Relaxed structures from a DFT study of a free-standing (101) film of 8 cation layers cut from polar orthorhombic (Pca21) Hf0.5Zr0.5O2; polar axis c, Hf and Zr in alternate planes, in-plane lattice relaxed, with areas as cut, bare, faces named by its polarization as cut

They can include metastable forms, forms that only their symmetry keeps from distorting, and reference structures, such as a clean host or a free molecule. Many lattices were held, and may come from another functional. Learned potentials proposed many of the starting structures, and made any amorphous part.

A film (8 Hf, 32 O and 8 Zr atoms), relaxed in r2SCAN+rVV10 with the lattice free:
48
Lattice="5.2807 0.0005 0 -0.0007 6.5672 0 0 0 29.8" pbc="T T F"
O 1.414 5.458 7.003
O 2.516 1.789 7.897
Zr 1.465 3.699 7.985
O 0.042 2.112 8.119
Hf 1.197 0.33 8.368
O 3.238 4.001 8.951
O 0.628 4.848 9.35
Zr 3.776 2.006 9.589
O 2.694 0.076 9.804
O 5.198 0.496 10.109
Hf 4.143 5.168 10.355
O 2.012 2.262 10.893
O 4.635 3.218 11.047
Zr 1.508 0.341 11.696
O 2.552 4.968 11.815
O 0.019 5.418 12.148
Hf 1.055 3.485 12.202
O 3.169 0.581 12.919
O 0.524 1.568 12.975
Zr 3.7 5.194 13.675
O 2.643 3.272 13.769
O 5.188 3.719 14.08
Hf 4.136 1.822 14.208
O 2.03 5.459 14.89
O 4.687 6.459 14.939
Zr 1.494 3.514 15.632
O 2.548 1.603 15.742
O 0.002 2.048 16.053
Hf 1.057 0.14 16.153
O 3.186 3.787 16.858
O 0.517 4.771 16.924
Zr 3.698 1.853 17.637
O 2.657 6.469 17.663
O 5.192 0.353 17.998
Hf 4.146 5.004 18.142
O 1.962 2.15 18.759
O 4.652 3.093 18.958
Zr 1.498 0.173 19.463
O 2.559 4.833 19.713
O 0.056 5.248 20.014
Hf 1.129 3.338 20.221
O 3.314 0.523 20.396
O 0.611 1.364 20.875
Zr 3.832 5.018 21.474
O 2.669 3.195 21.676
Hf 4.1 1.667 21.778
O 5.152 3.55 21.924
O 4.017 6.513 22.797
